Relaxed structures: Co2Si on AlSb(001)

The contact is strained to fit the semiconductor's face, in one or more orientations, and the learned potential PET-MAD chose the terminations. DFT then relaxed each cell, with the semiconductor's middle held.

A periodic cell with two interfaces (Al40Co90Sb35Si49), relaxed in r2SCAN:
214
Lattice="4.3701 8.7402 0 -8.7402 4.3701 0 3.504 -3.7607 37.6003" pbc="T T T"
Al -2.185 2.185 0.773
Al -6.555 6.555 0.773
Al -2.185 6.555 0.773
Al 2.185 6.555 0.773
Al -2.185 10.925 0.773
Sb -6.555 4.37 2.318
Sb -2.185 4.37 2.318
Sb 2.185 4.37 2.318
Sb -2.185 8.74 2.318
Sb 2.185 8.74 2.318
Al 0 0 3.863
Al -4.37 4.37 3.863
Al 0 4.37 3.863
Al -4.37 8.74 3.863
Al 0 8.74 3.863
Sb -4.37 2.185 5.408
Sb 0 2.185 5.408
Sb -4.37 6.555 5.408
Sb 0 6.555 5.408
Sb -4.37 10.925 5.408
Al -2.205 2.1 6.818
Al -6.532 6.58 6.927
Al -2.155 6.757 6.935
Al -2.202 10.932 6.991
Al 2.191 6.485 7.072
Sb -2.017 4.37 8.146
Sb -7.131 4.413 8.281
Sb -2.208 8.823 8.71
Sb 1.754 9.046 8.819
Sb 2.729 4.015 8.905
Co 2.388 6.465 9.367
Al -3.698 2.915 9.866
Al -0.261 3.327 9.95
Al 3.765 8.234 10.337
Al -3.062 5.888 10.364
Al 0.382 7.114 10.356
Co -0.31 9.466 10.48
Si -6.253 4.932 10.632
Co -3.945 8.206 10.559
Co -1.685 1.698 10.937
Co 1.869 2.857 10.995
Si 4.27 5.978 11.212
Si 1.214 4.995 11.276
Si -1.793 7.853 11.336
Si -5.635 2.611 11.354
Si -2.202 3.811 11.569
Si 0.4 1.333 11.724
Co -0.968 5.656 11.729
Co -4.339 4.49 11.811
Co 1.146 -0.918 11.88
Co 2.278 6.794 11.934
Si -4.949 6.736 11.971
Si 1.46 8.907 11.982
Co -2.463 9.731 12.487
Co -3.602 2.22 12.597
Co -0.203 3.359 12.555
Co 3.075 4.463 12.62
Co -0.096 7.697 12.948
Co -0.945 0.059 13.005
Co 2.28 1.114 13.002
Co -3 6.697 12.961
Co 0.891 5.414 13.537
Co 4.182 6.476 13.532
Co -5.699 3.169 13.575
Co -2.401 4.317 13.661
Si -1.689 2.182 13.914
Si 1.61 3.294 13.951
Si -3.859 8.761 14.044
Si -0.655 9.823 14.014
Si -4.432 4.916 14.12
Si 1.033 -0.561 14.207
Si -1.111 5.975 14.21
Si 2.133 7.108 14.165
Co 0.345 1.582 14.496
Co -5.095 7.027 14.479
Co 1.396 9.214 14.481
Co -1.855 8.101 14.633
Co -3.725 2.805 15.145
Co -0.43 3.89 15.147
Co 2.841 5.009 15.144
Co -2.64 10.448 15.162
Co 2.494 0.62 15.538
Co 0.301 7.188 15.547
Co 3.551 8.268 15.533
Co -3.011 6.076 15.551
Co -1.578 1.831 16.171
Co 1.72 2.932 16.175
Co -0.484 9.488 16.235
Co -3.772 8.392 16.255
Si -5.563 2.879 16.488
Si -2.277 3.947 16.507
Si 0.997 5.056 16.488
Si 4.266 6.152 16.523
Si 0.451 1.244 16.768
Si -5.015 6.686 16.783
Si 1.54 8.887 16.791
Si -1.75 7.804 16.875
Co 1.152 -0.882 17.07
Co -4.296 4.565 17.09
Co -1.036 5.665 17.061
Co 2.247 6.756 17.082
Co -3.548 2.273 17.714
Co -0.246 3.369 17.695
Co 3.004 4.458 17.731
Co -2.454 9.941 17.739
Co -0.966 0.027 18.102
Co 2.309 1.135 18.104
Co -3.179 6.581 18.14
Co 0.128 7.681 18.125
Co -5.664 3.208 18.732
Co 0.87 5.388 18.729
Co -2.384 4.282 18.779
Co 4.164 6.474 18.782
Si -1.675 2.144 18.964
Si 4.863 4.342 19.043
Si 1.598 3.265 19.055
Si -0.592 9.819 19.058
Si 1.058 -0.566 19.333
Si -4.412 4.9 19.341
Si -1.148 6.007 19.323
Si 2.132 7.077 19.334
Co -2.945 0.461 19.621
Co 0.352 1.566 19.601
Co -1.843 8.128 19.633
Co 3.601 2.648 19.683
Co -3.744 2.767 20.307
Co -0.402 3.892 20.298
Co 2.792 4.972 20.312
Co -2.573 10.46 20.329
Co -0.8 -0.492 20.684
Co 2.501 0.571 20.692
Co -2.987 6.078 20.706
Co 0.297 7.124 20.719
Co -1.567 1.839 21.195
Co 4.97 4.034 21.282
Co 1.682 2.922 21.368
Co -0.46 9.47 21.369
Si -2.279 3.978 21.603
Si 4.264 6.157 21.631
Si 0.45 1.169 21.812
Si -5.511 2.806 21.801
Si 0.978 5.021 21.771
Si 3.74 2.335 21.945
Si -1.74 7.755 21.867
Si 1.571 8.859 21.858
Co 1.167 -0.927 22.268
Co -4.269 4.556 22.26
Co -1.045 5.652 22.308
Co 2.238 6.781 22.3
Co 3.07 4.512 22.827
Co -0.481 3.157 22.922
Co -2.506 9.807 22.915
Co -3.265 2.21 22.961
Co 2.288 1.091 23.168
Co -1.021 0.259 23.33
Co 0.098 7.723 23.315
Co -3.169 6.735 23.363
Si 1.531 3.268 23.799
Co -5.634 3.219 24.034
Co -2.386 4.293 24.002
Co 4.201 6.543 23.957
Si -0.564 9.807 23.982
Co 0.798 5.465 24.052
Si 4.765 4.388 24.385
Si -4.51 5.06 24.441
Si 1.002 -0.37 24.485
Si -1.295 6.161 24.523
Si 2.247 7.313 24.501
Si -1.548 2.14 24.679
Co 3.421 2.698 24.732
Co 0.587 1.705 25.005
Co -3.098 0.551 25.095
Co -1.8 8.259 25.146
Co 2.63 5.094 25.352
Al 6.145 6.273 25.455
Al -3.815 2.888 25.625
Al -3.458 6.813 26.119
Al 0.296 7.314 26.088
Al 1.982 2.945 26.51
Sb 1.152 0.54 27.363
Sb -3.104 0.744 27.587
Sb -3.136 4.683 27.65
Sb 5.903 4.768 27.586
Sb 1.306 5.284 27.651
Al 3.355 0.616 29.022
Al -0.865 0.654 29.054
Al -0.929 4.907 29.136
Al 3.586 5.062 29.065
Al -0.806 9.351 29.22
Sb 3.491 2.819 30.589
Sb 3.529 7.217 30.639
Sb 3.472 -1.528 30.667
Sb -0.858 2.763 30.68
Sb -0.861 7.118 30.668
Al 1.319 -1.576 32.192
Al -3.051 2.795 32.192
Al 1.319 2.795 32.192
Al 5.689 2.795 32.192
Al 1.319 7.165 32.192
Sb -3.051 0.609 33.738
Sb 1.319 0.609 33.738
Sb -3.051 4.98 33.738
Sb 1.319 4.98 33.738
Sb 5.689 4.98 33.738
Al -0.866 0.609 35.283
Al 3.504 0.609 35.283
Al -0.866 4.98 35.283
Al 3.504 4.98 35.283
Al -0.866 9.35 35.283
Sb 3.504 -1.576 36.828
Sb -0.866 2.795 36.828
Sb 3.504 2.795 36.828
Sb -0.866 7.165 36.828
Sb 3.504 7.165 36.828
